Relaxed structures: FeAg3F7

Shear strain was applied to FeAg3F7 between [100] and [001]. The strain is the decrease of the right angle between them, in hundredths of a radian. Indices refer to the conventional cell of the ordered crystal (Cmmm). Only the atoms relaxed in the strained cells.

FeAg3F7 (Cmmm), spin-polarized, relaxed in r2SCAN (VASP):
{"group": "Cmmm", "cell": {"a": 7.425, "b": 10.641, "c": 3.902}, "sites": [["Ag", "2a", 0, 0, 0], ["Ag", "4f", 0.25, 0.25, 0.5], ["F", "2c", 0, 0.5, 0.5], ["F", "4j", 0, 0.1421, 0.5], ["F", "8p", 0.1855, 0.3743, 0], ["Fe", "2b", 0, 0.5, 0]]}

FeAg3F7 (Cmmm), spin-polarized, relaxed in PBEsol (VASP):
{"group": "Cmmm", "cell": {"a": 7.406, "b": 10.601, "c": 3.877}, "sites": [["Ag", "2a", 0, 0, 0], ["Ag", "4f", 0.25, 0.25, 0.5], ["F", "2c", 0, 0.5, 0.5], ["F", "4j", 0, 0.1377, 0.5], ["F", "8p", 0.1848, 0.3738, 0], ["Fe", "2b", 0, 0.5, 0]]}

FeAg3F7 (Cmmm), spin-polarized, relaxed in SCAN+rVV10 (VASP):
{"group": "Cmmm", "cell": {"a": 7.336, "b": 10.548, "c": 3.886}, "sites": [["Ag", "2a", 0, 0, 0], ["Ag", "4f", 0.25, 0.25, 0.5], ["F", "2c", 0, 0.5, 0.5], ["F", "4j", 0, 0.1408, 0.5], ["F", "8p", 0.187, 0.3736, 0], ["Fe", "2b", 0, 0.5, 0]]}

FeAg3F7 (Cmmm), +1.8% shear strain between [100] and [001], spin-polarized, relaxed in r2SCAN (VASP):
{"group": "C2/m", "cell": {"a": 7.424, "b": 10.641, "c": 3.902, "beta": 91.03}, "sites": [["Ag", "2a", 0, 0, 0], ["Ag", "4f", 0.25, 0.25, 0.5], ["F", "2d", 0, 0.5, 0.5], ["F", "4h", 0, 0.1419, 0.5], ["F", "8j", 0.1855, 0.3742, 0.0042], ["Fe", "2b", 0, 0.5, 0]]}

FeAg3F7 (Cmmm), +1.8% shear strain between [100] and [001], spin-polarized, relaxed in PBEsol (VASP):
{"group": "C2/m", "cell": {"a": 7.406, "b": 10.601, "c": 3.877, "beta": 91.03}, "sites": [["Ag", "2a", 0, 0, 0], ["Ag", "4f", 0.25, 0.25, 0.5], ["F", "2d", 0, 0.5, 0.5], ["F", "4h", 0, 0.1377, 0.5], ["F", "8j", 0.1848, 0.3738, 0.008], ["Fe", "2b", 0, 0.5, 0]]}

FeAg3F7 (Cmmm), +3.6% shear strain between [100] and [001], spin-polarized, relaxed in r2SCAN (VASP):
{"group": "C2/m", "cell": {"a": 7.425, "b": 10.641, "c": 3.903, "beta": 92.06}, "sites": [["Ag", "2a", 0, 0, 0], ["Ag", "4f", 0.25, 0.25, 0.5], ["F", "2d", 0, 0.5, 0.5], ["F", "4h", 0, 0.1419, 0.5], ["F", "8j", 0.1854, 0.3742, 0.0082], ["Fe", "2b", 0, 0.5, 0]]}

FeAg3F7 (Cmmm), +3.6% shear strain between [100] and [001], spin-polarized, relaxed in PBEsol (VASP):
{"group": "C2/m", "cell": {"a": 7.407, "b": 10.601, "c": 3.878, "beta": 92.06}, "sites": [["Ag", "2a", 0, 0, 0], ["Ag", "4f", 0.25, 0.25, 0.5], ["F", "2d", 0, 0.5, 0.5], ["F", "4h", 0, 0.1376, 0.5], ["F", "8j", 0.1848, 0.3737, 0.0144], ["Fe", "2b", 0, 0.5, 0]]}

FeAg3F7 (Cmmm), +5.4% shear strain between [100] and [001], spin-polarized, relaxed in r2SCAN (VASP):
{"group": "C2/m", "cell": {"a": 7.427, "b": 10.641, "c": 3.903, "beta": 93.09}, "sites": [["Ag", "2a", 0, 0, 0], ["Ag", "4f", 0.25, 0.25, 0.5], ["F", "2d", 0, 0.5, 0.5], ["F", "4h", 0, 0.1417, 0.5], ["F", "8j", 0.1854, 0.3742, 0.0117], ["Fe", "2b", 0, 0.5, 0]]}

FeAg3F7 (Cmmm), +5.4% shear strain between [100] and [001], spin-polarized, relaxed in PBEsol (VASP):
{"group": "C2/m", "cell": {"a": 7.409, "b": 10.601, "c": 3.878, "beta": 93.09}, "sites": [["Ag", "2a", 0, 0, 0], ["Ag", "4f", 0.25, 0.25, 0.5], ["F", "2d", 0, 0.5, 0.5], ["F", "4h", 0, 0.1375, 0.5], ["F", "8j", 0.1847, 0.3737, 0.0187], ["Fe", "2b", 0, 0.5, 0]]}

FeAg3F7 (Cmmm), +5.4% shear strain between [100] and [001], spin-polarized, relaxed in SCAN+rVV10 (VASP):
{"group": "C2/m", "cell": {"a": 7.339, "b": 10.548, "c": 3.887, "beta": 93.09}, "sites": [["Ag", "2a", 0, 0, 0], ["Ag", "4f", 0.25, 0.25, 0.5], ["F", "2d", 0, 0.5, 0.5], ["F", "4h", 0, 0.1406, 0.5], ["F", "8j", 0.1869, 0.3736, 0.01], ["Fe", "2b", 0, 0.5, 0]]}
